Relaxed structures: C2/m NbTe2(20-1) on Fm-3m AgBr(111)

4 cells of NbTe2(20-1) on 10 of AgBr(111), with [010] along [11-2]; the film is strained by +4.2% and −4.4% in the plane and +0.7% along its normal. The learned potential PET-MAD placed the film on the substrate, for up to three pairs of terminations. DFT then relaxed up to 6 Å on each side of the interface, with the rest of the substrate held and the rest of the film rigid, and the same atoms of each slab alone.

The interface (70 Ag, 70 Br, 24 Nb and 48 Te atoms), relaxed in r2SCAN+rVV10:
212
Lattice="-6.0879 -3.5149 0 10.1465 -17.5742 0 0 0 48" pbc="T T F"
Br 8.653 -16.111 6.817
Br 6.624 -12.596 6.817
Br 4.595 -9.081 6.817
Br 2.566 -5.567 6.817
Br 0.536 -2.052 6.817
Ag 6.229 -15.168 7.013
Ag 4.199 -11.654 7.013
Ag 2.17 -8.139 7.013
Ag 0.141 -4.624 7.013
Ag -1.889 -1.109 7.013
Br 4.037 -16.436 7.191
Br 2.008 -12.921 7.191
Br -0.022 -9.406 7.191
Br -2.051 -5.891 7.191
Br -4.08 -2.376 7.191
Ag 6.057 -17.61 8.717
Ag 4.027 -14.095 8.717
Ag 1.998 -10.58 8.717
Ag -0.031 -7.065 8.717
Ag -2.061 -3.55 8.717
Ag 2.057 -17.571 8.874
Ag 0.027 -14.056 8.874
Ag -2.002 -10.541 8.874
Ag -4.031 -7.027 8.874
Ag -6.061 -3.512 8.874
Br 6.09 -15.228 10.48
Br 4.061 -11.713 10.48
Br 2.031 -8.198 10.48
Br 0.002 -4.684 10.48
Br -2.027 -1.169 10.48
Br 4.058 -18.749 10.574
Br 2.029 -15.234 10.574
Br 0 -11.719 10.574
Br -2.03 -8.205 10.574
Br -4.059 -4.69 10.574
Ag 4.059 -16.403 12.189
Ag 8.117 -16.403 12.189
Ag 2.029 -12.888 12.189
Ag 6.088 -12.888 12.189
Ag 0 -9.373 12.189
Ag 4.059 -9.373 12.189
Ag -2.029 -5.858 12.189
Ag 2.029 -5.858 12.189
Ag -4.059 -2.343 12.189
Ag 0 -2.343 12.189
Br 6.088 -17.574 13.846
Br 4.059 -14.059 13.846
Br 8.117 -14.059 13.846
Br 2.029 -10.544 13.846
Br 6.088 -10.545 13.846
Br 0 -7.03 13.846
Br 4.059 -7.03 13.846
Br -2.029 -3.515 13.846
Br 2.029 -3.515 13.846
Br 0 0 13.846
Ag 4.059 -18.746 15.503
Ag 2.029 -15.231 15.503
Ag 6.088 -15.231 15.503
Ag 0 -11.716 15.503
Ag 4.059 -11.716 15.503
Ag -2.029 -8.201 15.503
Ag 2.029 -8.201 15.503
Ag -4.059 -4.686 15.503
Ag 0 -4.686 15.503
Ag -2.029 -1.172 15.503
Br 4.059 -16.403 17.16
Br 8.117 -16.403 17.16
Br 2.029 -12.888 17.16
Br 6.088 -12.888 17.16
Br 0 -9.373 17.16
Br 4.059 -9.373 17.16
Br -2.029 -5.858 17.16
Br 2.029 -5.858 17.16
Br -4.059 -2.343 17.16
Br 0 -2.343 17.16
Ag 6.088 -17.574 18.817
Ag 4.059 -14.059 18.817
Ag 8.117 -14.059 18.817
Ag 2.029 -10.544 18.817
Ag 6.088 -10.545 18.817
Ag 0 -7.03 18.817
Ag 4.059 -7.03 18.817
Ag -2.029 -3.515 18.817
Ag 2.029 -3.515 18.817
Ag 0 0 18.817
Br 4.059 -18.746 20.474
Br 2.029 -15.231 20.474
Br 6.088 -15.231 20.474
Br 0 -11.716 20.474
Br 4.059 -11.716 20.474
Br -2.029 -8.201 20.474
Br 2.029 -8.201 20.474
Br -4.059 -4.686 20.474
Br 0 -4.686 20.474
Br -2.029 -1.172 20.474
Ag 4.059 -16.403 22.131
Ag 8.117 -16.403 22.131
Ag 2.029 -12.888 22.131
Ag 6.088 -12.888 22.131
Ag 0 -9.373 22.131
Ag 4.059 -9.373 22.131
Ag -2.029 -5.858 22.131
Ag 2.029 -5.858 22.131
Ag -4.059 -2.343 22.131
Ag 0 -2.343 22.131
Br 2.077 -17.612 23.745
Br 6.072 -10.591 23.719
Br 4.028 -6.978 23.713
Br 6.096 -17.576 23.822
Br 4.074 -14.032 23.807
Br 2.056 -10.526 23.769
Br -4.037 -7.005 23.773
Br -2.022 -3.523 23.812
Br 0 -0.022 23.763
Br 0.025 -6.995 23.872
Ag -0.008 -11.749 25.188
Ag 1.977 -15.319 25.305
Ag -1.965 -8.179 25.401
Ag 4.173 -18.749 25.468
Ag 6.17 -15.152 25.508
Ag -4.221 -4.806 25.47
Ag -2.015 -1.194 25.547
Ag 4.064 -11.774 25.58
Ag 1.99 -8.018 25.552
Ag -0.001 -4.452 25.556
Br 4.025 -9.268 26.869
Br 8.249 -16.336 27.021
Br 1.764 -13.074 27.019
Br 4.001 -16.236 27.056
Br 6.151 -12.845 27.148
Br -0.102 -9.668 27.085
Br -2.091 -5.784 27.128
Br 2.123 -5.52 27.111
Br -4.058 -2.557 27.11
Br -0.111 -2.24 27.335
Ag 0.15 -7.123 27.748
Ag 6.112 -17.606 28.077
Ag 2.253 -10.721 28.201
Ag 3.985 -13.746 28.376
Ag -1.674 -3.77 28.934
Te 7.226 -19.184 30.479
Te 4.148 -17.418 30.515
Te 7.153 -15.617 30.503
Te -2.394 -9.578 30.464
Te 0.639 -7.785 30.479
Te -5.925 -3.462 30.471
Te 0.724 -11.478 30.575
Te 3.75 -9.732 30.584
Te -2.657 -5.686 30.928
Te 0.461 -3.919 30.934
Te 0.906 -15.31 31.014
Te 3.956 -13.589 31.069
Nb 8.262 -17.467 32.449
Nb -1.304 -7.962 32.4
Nb 1.756 -6.197 32.408
Nb -4.987 -5.09 32.42
Nb -1.931 -3.353 32.376
Nb 5.217 -19.25 32.461
Nb 2.215 -17.595 32.455
Nb 5.27 -15.861 32.479
Nb -1.374 -11.366 32.495
Nb 1.649 -9.579 32.502
Nb 1.593 -13.044 32.588
Nb 4.681 -11.273 32.583
Te -3.647 -7.404 33.865
Te -0.606 -5.646 33.87
Te 2.936 -15.329 33.973
Te 5.985 -13.574 33.976
Te -3.839 -3.542 34.346
Te -0.819 -1.786 34.339
Te 3.178 -19.234 34.388
Te 6.237 -17.503 34.398
Te -0.399 -9.543 34.393
Te 2.653 -7.787 34.396
Te -0.345 -13.159 34.498
Te 2.709 -11.412 34.477
Te 4.068 -17.257 37.205
Te 7.112 -15.5 37.205
Te 0.954 -15.386 37.157
Te 3.998 -13.629 37.157
Te -2.528 -9.349 37.205
Te 0.516 -7.592 37.205
Te -2.597 -5.72 37.157
Te 0.447 -3.963 37.157
Te 0.744 -11.516 37.683
Te 3.787 -9.759 37.683
Te -5.852 -3.608 37.683
Te -2.808 -1.85 37.683
Nb 2.012 -17.209 39.129
Nb 5.056 -15.452 39.129
Nb 2.083 -13.827 39.088
Nb 5.127 -12.069 39.088
Nb -1.539 -7.543 39.129
Nb -4.512 -5.918 39.088
Nb 1.505 -5.786 39.129
Nb -1.468 -4.161 39.088
Nb 4.981 -18.861 39.156
Nb 8.024 -17.103 39.156
Nb -1.615 -10.952 39.156
Nb 1.429 -9.195 39.156
Te -0.276 -13.257 40.587
Te 2.768 -11.499 40.587
Te -3.827 -3.591 40.587
Te -0.783 -1.834 40.587
Te 3.065 -19.056 41.097
Te 6.108 -17.299 41.097
Te 2.991 -15.396 41.066
Te 6.035 -13.639 41.066
Te -0.487 -9.39 41.097
Te 2.557 -7.633 41.097
Te -3.604 -7.488 41.066
Te -0.56 -5.731 41.066

The strained slab of C2/m NbTe2(20-1) alone (24 Nb and 48 Te atoms), relaxed in r2SCAN+rVV10:
72
Lattice="-6.0879 -3.5149 0 10.1465 -17.5742 0 0 0 24" pbc="T T F"
Te 4.192 -17.427 6.672
Te 7.236 -15.67 6.672
Te 0.725 -11.423 6.74
Te 3.769 -9.665 6.74
Te -2.403 -9.519 6.672
Te 0.641 -7.762 6.672
Te -5.87 -3.514 6.74
Te -2.826 -1.757 6.74
Te 0.936 -15.303 7.178
Te 3.98 -13.546 7.178
Te -2.615 -5.638 7.178
Te 0.429 -3.88 7.178
Nb 2.257 -17.592 8.623
Nb 5.301 -15.834 8.623
Nb -1.294 -7.926 8.623
Nb 1.75 -6.168 8.623
Nb 5.229 -19.222 8.667
Nb 8.272 -17.465 8.667
Nb 1.644 -13.015 8.721
Nb -1.367 -11.314 8.667
Nb 4.688 -11.258 8.721
Nb 1.677 -9.556 8.667
Nb -4.951 -5.107 8.721
Nb -1.907 -3.349 8.721
Te 2.966 -15.304 10.12
Te 6.01 -13.547 10.12
Te -3.63 -7.396 10.12
Te -0.585 -5.638 10.12
Te 3.184 -19.195 10.593
Te 6.228 -17.438 10.593
Te -0.31 -13.145 10.629
Te 2.734 -11.387 10.629
Te -0.368 -9.529 10.593
Te 2.677 -7.772 10.593
Te -3.862 -3.479 10.629
Te -0.818 -1.722 10.629
Te 4.018 -17.116 13.432
Te 7.062 -15.359 13.432
Te 0.904 -15.245 13.384
Te 3.948 -13.488 13.384
Te -2.577 -9.208 13.432
Te 0.467 -7.451 13.432
Te -2.647 -5.579 13.384
Te 0.397 -3.822 13.384
Te 0.694 -11.375 13.91
Te 3.738 -9.618 13.91
Te -5.902 -3.467 13.91
Te -2.858 -1.709 13.91
Nb 2.033 -13.686 15.315
Nb 5.077 -11.928 15.315
Nb -4.562 -5.777 15.315
Nb -1.518 -4.02 15.315
Nb 4.931 -18.72 15.384
Nb 1.962 -17.068 15.356
Nb 7.975 -16.962 15.384
Nb 5.006 -15.311 15.356
Nb -1.665 -10.811 15.384
Nb 1.379 -9.054 15.384
Nb -1.589 -7.402 15.356
Nb 1.455 -5.645 15.356
Te -0.326 -13.116 16.815
Te 2.718 -11.359 16.815
Te -3.877 -3.45 16.815
Te -0.833 -1.693 16.815
Te 3.015 -18.915 17.324
Te 6.059 -17.158 17.324
Te 2.941 -15.256 17.294
Te 5.985 -13.498 17.294
Te -0.537 -9.249 17.324
Te 2.507 -7.492 17.324
Te -3.654 -7.347 17.294
Te -0.61 -5.59 17.294

The interface (70 Ag, 70 Br, 24 Nb and 48 Te atoms), relaxed in r2SCAN+rVV10:
212
Lattice="-6.0879 -3.5149 0 10.1465 -17.5742 0 0 0 50.4" pbc="T T F"
Br 3.807 -16.561 6.82
Br 1.777 -13.046 6.82
Br -0.252 -9.531 6.82
Br -2.281 -6.016 6.82
Br -4.311 -2.501 6.82
Ag 5.781 -17.763 8.281
Ag 3.751 -14.248 8.281
Ag 1.722 -10.733 8.281
Ag -0.307 -7.218 8.281
Ag -2.336 -3.704 8.281
Ag 2.113 -17.538 8.497
Ag 0.083 -14.024 8.497
Ag -1.946 -10.509 8.497
Ag -3.975 -6.994 8.497
Ag -6.005 -3.479 8.497
Br 6.168 -15.188 9.731
Br 4.138 -11.673 9.731
Br 2.109 -8.158 9.731
Br 0.08 -4.643 9.731
Br -1.95 -1.128 9.731
Br 4.054 -18.755 10.321
Br 2.025 -15.24 10.321
Br -0.004 -11.726 10.321
Br -2.033 -8.211 10.321
Br -4.063 -4.696 10.321
Ag 8.018 -16.464 11.702
Ag 4.17 -16.344 11.709
Ag 5.989 -12.949 11.702
Ag 2.141 -12.829 11.709
Ag 3.96 -9.434 11.702
Ag 0.112 -9.314 11.709
Ag 1.93 -5.92 11.702
Ag -1.917 -5.799 11.709
Ag -0.099 -2.405 11.702
Ag -3.947 -2.284 11.709
Br 6.088 -17.574 13.393
Br 4.059 -14.059 13.393
Br 8.117 -14.059 13.393
Br 2.029 -10.544 13.393
Br 6.088 -10.545 13.393
Br 0 -7.03 13.393
Br 4.059 -7.03 13.393
Br -2.029 -3.515 13.393
Br 2.029 -3.515 13.393
Br 0 0 13.393
Ag 4.059 -18.746 15.05
Ag 2.029 -15.231 15.05
Ag 6.088 -15.231 15.05
Ag 0 -11.716 15.05
Ag 4.059 -11.716 15.05
Ag -2.029 -8.201 15.05
Ag 2.029 -8.201 15.05
Ag -4.059 -4.686 15.05
Ag 0 -4.686 15.05
Ag -2.029 -1.172 15.05
Br 4.059 -16.403 16.707
Br 8.117 -16.403 16.707
Br 2.029 -12.888 16.707
Br 6.088 -12.888 16.707
Br 0 -9.373 16.707
Br 4.059 -9.373 16.707
Br -2.029 -5.858 16.707
Br 2.029 -5.858 16.707
Br -4.059 -2.343 16.707
Br 0 -2.343 16.707
Ag 6.088 -17.574 18.363
Ag 4.059 -14.059 18.363
Ag 8.117 -14.059 18.363
Ag 2.029 -10.544 18.363
Ag 6.088 -10.545 18.363
Ag 0 -7.03 18.363
Ag 4.059 -7.03 18.363
Ag -2.029 -3.515 18.363
Ag 2.029 -3.515 18.363
Ag 0 0 18.363
Br 4.059 -18.746 20.02
Br 2.029 -15.231 20.02
Br 6.088 -15.231 20.02
Br 0 -11.716 20.02
Br 4.059 -11.716 20.02
Br -2.029 -8.201 20.02
Br 2.029 -8.201 20.02
Br -4.059 -4.686 20.02
Br 0 -4.686 20.02
Br -2.029 -1.172 20.02
Ag 4.059 -16.403 21.677
Ag 8.117 -16.403 21.677
Ag 2.029 -12.888 21.677
Ag 6.088 -12.888 21.677
Ag 0 -9.373 21.677
Ag 4.059 -9.373 21.677
Ag -2.029 -5.858 21.677
Ag 2.029 -5.858 21.677
Ag -4.059 -2.343 21.677
Ag 0 -2.343 21.677
Br 6.088 -17.574 23.334
Br 4.059 -14.059 23.334
Br 8.117 -14.059 23.334
Br 2.029 -10.544 23.334
Br 6.088 -10.545 23.334
Br 0 -7.03 23.334
Br 4.059 -7.03 23.334
Br -2.029 -3.515 23.334
Br 2.029 -3.515 23.334
Br 0 0 23.334
Ag 3.925 -18.833 25.047
Ag 8.188 -18.6 25.039
Ag 2.006 -15.253 24.964
Ag 6.24 -15.232 25.045
Ag -0.093 -11.763 24.987
Ag 4.137 -11.682 25.005
Ag -2.137 -8.28 24.998
Ag 2.075 -8.163 25.023
Ag -4.08 -4.68 24.95
Ag 0.08 -4.643 25.005
Br 6.135 -19.861 26.422
Br 4.109 -16.404 26.41
Br 2.019 -12.864 26.405
Br -0.031 -9.388 26.445
Br -2.017 -5.885 26.383
Br 6.125 -12.85 26.911
Br 0.069 -2.235 26.916
Br 3.926 -9.456 26.981
Br 1.826 -5.915 26.989
Br 8.026 -16.416 27.084
Ag 4.134 -13.973 28.115
Ag -1.84 -3.501 28.083
Ag 5.964 -17.63 28.276
Ag 1.92 -10.62 28.255
Ag -0.186 -7.112 28.268
Ag -1.91 -10.516 28.356
Ag -3.783 -6.935 28.424
Ag 2.376 -17.417 28.478
Ag 0.245 -13.894 28.459
Ag -5.676 -3.353 28.513
Br 2.424 -14.985 29.708
Br -3.495 -4.534 29.706
Br 0.143 -11.58 29.849
Br -1.888 -8.253 29.85
Br 4.287 -18.67 29.953
Te 1.921 -12.543 32.887
Te 4.947 -10.764 32.859
Te 1.431 -4.689 32.934
Te -1.704 -2.791 32.931
Te 1.972 -16.214 33.018
Te 5.02 -14.429 32.978
Te -1.604 -6.431 32.956
Te -4.769 -4.552 32.965
Te 1.667 -8.603 33.326
Te -1.374 -10.365 33.352
Te 5.227 -18.291 33.512
Te 8.256 -16.525 33.455
Nb -0.047 -12.659 34.801
Nb 2.997 -10.895 34.806
Nb 2.938 -14.325 34.906
Nb 5.946 -12.545 34.905
Nb -0.667 -8.075 34.886
Nb -3.678 -6.389 34.894
Nb 2.381 -6.313 34.884
Nb -0.636 -4.606 34.904
Nb -3.607 -3.007 34.901
Nb -0.587 -1.242 34.917
Nb 2.887 -17.762 35.018
Nb 5.916 -15.989 35.004
Te 0.66 -10.37 36.292
Te 3.7 -8.604 36.292
Te 4.207 -20.057 36.409
Te 7.236 -18.281 36.405
Te 0.855 -14.238 36.794
Te 3.894 -12.481 36.802
Te -2.599 -8.241 36.815
Te 0.447 -6.487 36.812
Te -2.665 -4.632 36.842
Te 0.382 -2.867 36.847
Te 3.961 -16.109 36.913
Te 7.002 -14.353 36.905
Te 5.243 -18.328 39.62
Te 8.287 -16.57 39.62
Te -1.352 -10.419 39.62
Te 1.692 -8.662 39.62
Te 1.756 -12.294 39.668
Te 4.8 -10.536 39.668
Te -4.839 -4.385 39.668
Te -1.795 -2.628 39.668
Te 1.997 -16.21 40.146
Te 5.041 -14.453 40.146
Te -1.554 -6.544 40.146
Te 1.49 -4.787 40.146
Nb 3.328 -18.525 41.552
Nb 6.372 -16.768 41.552
Nb 2.688 -13.886 41.62
Nb -0.302 -12.247 41.592
Nb 5.732 -12.129 41.62
Nb 2.742 -10.489 41.592
Nb -0.223 -8.86 41.552
Nb 2.821 -7.102 41.552
Nb -3.908 -5.978 41.62
Nb -0.863 -4.22 41.62
Nb -3.853 -2.581 41.592
Nb -0.81 -0.824 41.592
Te 4.014 -16.198 43.051
Te 7.058 -14.44 43.051
Te -2.581 -8.289 43.051
Te 0.463 -6.532 43.051
Te 4.234 -20.097 43.53
Te 7.278 -18.339 43.53
Te 0.683 -10.431 43.53
Te 3.727 -8.674 43.53
Te 0.771 -14.082 43.56
Te 3.815 -12.324 43.56
Te -2.78 -4.416 43.56
Te 0.264 -2.659 43.56
